Relaxed surfaces of FePd7 (Fm-3m)

Miller indices refer to the conventional cell with roughly a = 7.8 Å. A slab's termination, or an adsorbate's site, needn't be the most stable one. Unless it was free, the lattice is the bulk crystal's, which may come from another functional.

A (111) slab (2 Fe and 14 Pd atoms, net moment 12.1 μB), relaxed in r2SCAN with the first 8 atoms held:
16
Lattice="5.4962 0 0 -2.7481 4.7599 0 0 0 21.0115" pbc="T T F"
Pd 1.353 0.781 5.94
Pd 4.143 0.781 5.94
Pd 0 3.173 5.873
Pd 2.748 3.198 5.94
Fe 0 0 8.134
Pd 2.748 0 8.134
Pd -1.374 2.38 8.134
Pd 1.374 2.38 8.134
Pd 0 1.582 10.385
Pd 2.748 1.587 10.397
Pd -1.378 3.969 10.385
Pd 1.378 3.969 10.385
Fe 0 3.173 12.453
Pd 1.377 0.795 12.652
Pd 4.119 0.795 12.652
Pd 2.748 3.169 12.652

A (111) slab (2 Fe and 14 Pd atoms, net moment 12.2 μB), relaxed in r2SCAN with the first 8 atoms held:
16
Lattice="5.4962 0 0 -2.7481 4.7599 0 0 0 21.0115" pbc="T T F"
Pd 1.378 0.796 5.874
Pd 4.118 0.796 5.874
Pd 2.748 3.168 5.874
Fe 0 3.173 6.063
Pd 0 1.587 8.134
Pd 2.748 1.587 8.134
Pd -1.374 3.967 8.134
Pd 1.374 3.967 8.134
Pd 2.748 0 10.371
Pd -1.374 2.38 10.371
Pd 1.374 2.38 10.371
Fe 0 0 10.504
Pd 1.359 0.785 12.596
Pd 4.137 0.785 12.596
Pd 0 3.173 12.633
Pd 2.748 3.191 12.596

A (111) slab with H added as an adsorbate (6 Fe, 1 H and 42 Pd atoms, net moment 34.7 μB), relaxed in r2SCAN with the first 24 atoms held:
49
Lattice="0 9.5197 0 -8.2443 4.7599 0 0 0 21.0115" pbc="T T F"
Pd -1.353 0.781 5.94
Pd -5.496 3.173 5.873
Pd -2.748 3.198 5.94
Pd 0 3.173 5.873
Pd -6.892 5.541 5.94
Pd -4.101 5.541 5.94
Pd -1.395 5.541 5.94
Pd -2.748 7.933 5.873
Pd -5.496 7.958 5.94
Pd 0 7.958 5.94
Pd -6.849 10.301 5.94
Pd -4.143 10.301 5.94
Fe 0 0 8.134
Pd -4.122 2.38 8.134
Pd -1.374 2.38 8.134
Pd -5.496 4.76 8.134
Fe -2.748 4.76 8.134
Pd 0 4.76 8.134
Pd -6.87 7.14 8.134
Pd -4.122 7.14 8.134
Pd -1.374 7.14 8.134
Fe -5.496 9.52 8.134
Pd -2.748 9.52 8.134
Pd -6.87 11.9 8.134
Pd -2.747 1.586 10.4
Pd 0 1.581 10.386
Pd -6.875 3.969 10.386
Pd -4.12 3.971 10.378
Pd -1.379 3.967 10.378
Pd -5.497 6.346 10.4
Pd -2.746 6.342 10.378
Pd 0 6.348 10.4
Pd -6.865 8.727 10.378
Pd -4.125 8.731 10.378
Pd -1.369 8.729 10.386
Pd -5.499 11.102 10.378
Fe -5.477 3.162 12.443
Fe 0 3.195 12.443
Fe -2.767 7.922 12.443
Pd -2.777 3.176 12.646
Pd -1.362 5.527 12.646
Pd -4.105 5.577 12.646
Pd -5.467 7.936 12.646
Pd -6.882 10.287 12.646
Pd -4.139 10.337 12.646
Pd -1.403 0.81 12.668
Pd -6.842 5.57 12.668
Pd 0 7.9 12.668
H 0 0 13.468

A (111) slab with H added as an adsorbate (6 Fe, 1 H and 42 Pd atoms, net moment 34.6 μB), relaxed in r2SCAN with the first 24 atoms held:
49
Lattice="0 9.5197 0 -8.2443 4.7599 0 0 0 21.0115" pbc="T T F"
Pd -1.378 0.796 5.874
Pd -2.748 3.168 5.874
Pd -6.866 5.556 5.874
Pd -4.126 5.556 5.874
Pd -1.37 5.556 5.874
Pd -5.496 7.928 5.874
Pd 0 7.928 5.874
Pd -6.874 10.315 5.874
Pd -4.118 10.315 5.874
Fe -5.496 3.173 6.063
Fe 0 3.173 6.063
Fe -2.748 7.933 6.063
Pd -2.748 1.587 8.134
Pd 0 1.587 8.134
Pd -6.87 3.967 8.134
Pd -4.122 3.967 8.134
Pd -1.374 3.967 8.134
Pd -5.496 6.346 8.134
Pd -2.748 6.346 8.134
Pd 0 6.346 8.134
Pd -6.87 8.726 8.134
Pd -4.122 8.726 8.134
Pd -1.374 8.726 8.134
Pd -5.496 11.106 8.134
Pd -4.126 2.382 10.376
Pd -1.378 2.382 10.368
Pd -5.498 4.759 10.379
Pd -6.873 7.13 10.373
Pd -4.119 7.136 10.367
Pd -1.367 7.147 10.373
Pd -8.24 9.518 10.367
Pd -2.752 9.522 10.368
Pd -6.87 11.901 10.379
Fe -0.007 0.004 10.497
Fe -2.748 4.762 10.497
Fe -5.499 9.519 10.497
Pd -1.367 0.789 12.6
Pd -2.738 3.189 12.601
Pd -4.091 5.548 12.602
Pd -1.384 5.539 12.595
Pd -6.882 5.567 12.635
Pd -8.243 7.933 12.631
Pd -5.489 7.948 12.595
Pd -2.747 7.931 12.631
Pd -0.018 7.936 12.635
Pd -6.85 10.289 12.602
Pd -4.131 10.297 12.601
Pd -5.465 3.155 12.666
H -6.86 3.961 13.46

A (111) slab with H added as an adsorbate (6 Fe, 1 H and 42 Pd atoms, net moment 34.5 μB), relaxed in r2SCAN with the first 24 atoms held:
49
Lattice="0 9.5197 0 -8.2443 4.7599 0 0 0 21.0115" pbc="T T F"
Pd -1.353 0.781 5.94
Pd -5.496 3.173 5.873
Pd -2.748 3.198 5.94
Pd 0 3.173 5.873
Pd -6.892 5.541 5.94
Pd -4.101 5.541 5.94
Pd -1.395 5.541 5.94
Pd -2.748 7.933 5.873
Pd -5.496 7.958 5.94
Pd 0 7.958 5.94
Pd -6.849 10.301 5.94
Pd -4.143 10.301 5.94
Fe 0 0 8.134
Pd -4.122 2.38 8.134
Pd -1.374 2.38 8.134
Pd -5.496 4.76 8.134
Fe -2.748 4.76 8.134
Pd 0 4.76 8.134
Pd -6.87 7.14 8.134
Pd -4.122 7.14 8.134
Pd -1.374 7.14 8.134
Fe -5.496 9.52 8.134
Pd -2.748 9.52 8.134
Pd -6.87 11.9 8.134
Pd -2.748 1.587 10.405
Pd -6.87 3.966 10.379
Pd -4.114 3.968 10.382
Pd -1.374 3.967 10.393
Pd -8.242 6.34 10.385
Pd -5.496 6.346 10.393
Pd -2.748 6.339 10.372
Pd 0.001 6.347 10.393
Pd -6.864 8.73 10.372
Pd -4.122 8.726 10.393
Pd -1.367 8.728 10.385
Pd -5.493 11.099 10.382
Fe -8.237 7.933 12.446
Fe -2.744 7.927 12.446
Fe -5.526 3.191 12.459
Pd -4.119 5.585 12.645
Pd -1.373 5.577 12.645
Pd -5.517 7.92 12.645
Pd -6.896 10.295 12.645
Pd -1.372 0.792 12.653
Pd -2.732 3.204 12.679
Pd -6.863 5.546 12.653
Pd -4.141 10.284 12.679
Pd -8.235 12.69 12.653
H -4.035 2.33 13.476

A (111) slab with CO added as an adsorbate (1 C, 6 Fe, 1 O and 42 Pd atoms, net moment 34.1 μB), relaxed in r2SCAN with the first 24 atoms held:
50
Lattice="0 9.5197 0 -8.2443 4.7599 0 0 0 21.0115" pbc="T T F"
Pd -1.378 0.796 5.874
Pd -2.748 3.168 5.874
Pd -6.866 5.556 5.874
Pd -4.126 5.556 5.874
Pd -1.37 5.556 5.874
Pd -5.496 7.928 5.874
Pd 0 7.928 5.874
Pd -6.874 10.315 5.874
Pd -4.118 10.315 5.874
Fe -5.496 3.173 6.063
Fe 0 3.173 6.063
Fe -2.748 7.933 6.063
Pd -2.748 1.587 8.134
Pd 0 1.587 8.134
Pd -6.87 3.967 8.134
Pd -4.122 3.967 8.134
Pd -1.374 3.967 8.134
Pd -5.496 6.346 8.134
Pd -2.748 6.346 8.134
Pd 0 6.346 8.134
Pd -6.87 8.726 8.134
Pd -4.122 8.726 8.134
Pd -1.374 8.726 8.134
Pd -5.496 11.106 8.134
Pd -4.12 2.392 10.365
Pd -1.371 2.38 10.386
Pd 0 4.748 10.389
Pd -5.53 4.766 10.383
Pd -6.873 7.139 10.386
Pd -1.376 7.124 10.365
Pd -4.125 7.152 10.365
Pd -2.715 9.526 10.383
Pd -6.868 11.883 10.365
Fe -2.749 4.764 10.491
Fe -5.495 9.524 10.491
Fe 0 9.515 10.477
Pd -5.502 3.188 12.63
Pd -2.777 3.223 12.6
Pd -4.106 5.569 12.593
Pd -1.392 5.558 12.604
Pd -2.742 7.948 12.63
Pd 0 7.944 12.582
Pd -5.467 7.983 12.6
Pd -6.852 10.318 12.604
Pd -4.138 10.328 12.593
Pd 0 3.208 12.719
Pd -6.862 5.556 12.69
Pd -1.383 10.316 12.69
C 0 1.604 13.994
O 0 1.584 15.168

A (111) slab with CO added as an adsorbate (1 C, 6 Fe, 1 O and 42 Pd atoms, net moment 34.1 μB), relaxed in r2SCAN with the first 24 atoms held:
50
Lattice="0 9.5197 0 -8.2443 4.7599 0 0 0 21.0115" pbc="T T F"
Pd -1.378 0.796 5.874
Pd -2.748 3.168 5.874
Pd -6.866 5.556 5.874
Pd -4.126 5.556 5.874
Pd -1.37 5.556 5.874
Pd -5.496 7.928 5.874
Pd 0 7.928 5.874
Pd -6.874 10.315 5.874
Pd -4.118 10.315 5.874
Fe -5.496 3.173 6.063
Fe 0 3.173 6.063
Fe -2.748 7.933 6.063
Pd -2.748 1.587 8.134
Pd 0 1.587 8.134
Pd -6.87 3.967 8.134
Pd -4.122 3.967 8.134
Pd -1.374 3.967 8.134
Pd -5.496 6.346 8.134
Pd -2.748 6.346 8.134
Pd 0 6.346 8.134
Pd -6.87 8.726 8.134
Pd -4.122 8.726 8.134
Pd -1.374 8.726 8.134
Pd -5.496 11.106 8.134
Pd -4.121 2.379 10.367
Pd -1.371 2.369 10.378
Pd -5.508 4.763 10.378
Pd 0 4.761 10.367
Pd -6.873 7.129 10.378
Pd -4.124 7.139 10.367
Pd -1.366 7.148 10.378
Pd -2.737 9.523 10.378
Pd -6.878 11.908 10.378
Fe 0 0 10.459
Fe -2.748 4.76 10.497
Fe -5.496 9.52 10.497
Pd -5.467 3.156 12.624
Pd -2.743 3.192 12.602
Pd 0 3.208 12.624
Pd -4.109 5.54 12.602
Pd -1.393 5.548 12.602
Pd -2.778 7.916 12.624
Pd -5.501 7.951 12.602
Pd -6.852 10.308 12.602
Pd -4.136 10.3 12.602
Pd -1.368 0.79 12.682
Pd -6.877 5.549 12.682
Pd 0 7.941 12.682
C -0.001 0 14.013
O -0.001 9.519 15.186

A (111) slab with CO added as an adsorbate (1 C, 6 Fe, 1 O and 42 Pd atoms, net moment 34.3 μB), relaxed in r2SCAN with the first 24 atoms held:
50
Lattice="0 9.5197 0 -8.2443 4.7599 0 0 0 21.0115" pbc="T T F"
Pd -1.378 0.796 5.874
Pd -2.748 3.168 5.874
Pd -6.866 5.556 5.874
Pd -4.126 5.556 5.874
Pd -1.37 5.556 5.874
Pd -5.496 7.928 5.874
Pd 0 7.928 5.874
Pd -6.874 10.315 5.874
Pd -4.118 10.315 5.874
Fe -5.496 3.173 6.063
Fe 0 3.173 6.063
Fe -2.748 7.933 6.063
Pd -2.748 1.587 8.134
Pd 0 1.587 8.134
Pd -6.87 3.967 8.134
Pd -4.122 3.967 8.134
Pd -1.374 3.967 8.134
Pd -5.496 6.346 8.134
Pd -2.748 6.346 8.134
Pd 0 6.346 8.134
Pd -6.87 8.726 8.134
Pd -4.122 8.726 8.134
Pd -1.374 8.726 8.134
Pd -5.496 11.106 8.134
Pd -1.384 2.392 10.361
Pd -5.496 4.761 10.406
Pd -6.884 7.105 10.385
Pd -4.108 7.105 10.385
Pd -1.364 7.152 10.361
Pd -8.225 9.52 10.366
Pd -2.768 9.52 10.366
Pd -6.863 11.902 10.377
Pd -4.13 11.903 10.377
Fe -2.743 4.759 10.474
Fe -5.496 9.535 10.489
Fe -0.005 9.519 10.473
Pd -1.345 0.802 12.575
Pd -2.729 3.204 12.584
Pd 0 3.199 12.634
Pd -1.403 5.562 12.575
Pd -5.496 8.008 12.58
Pd -2.748 7.959 12.634
Pd -0.02 7.964 12.584
Pd -6.863 10.329 12.605
Pd -4.13 10.329 12.605
Pd -5.497 3.175 12.713
Pd -6.884 5.599 12.734
Pd -4.11 5.599 12.735
C -5.497 4.721 14.009
O -5.497 4.778 15.182
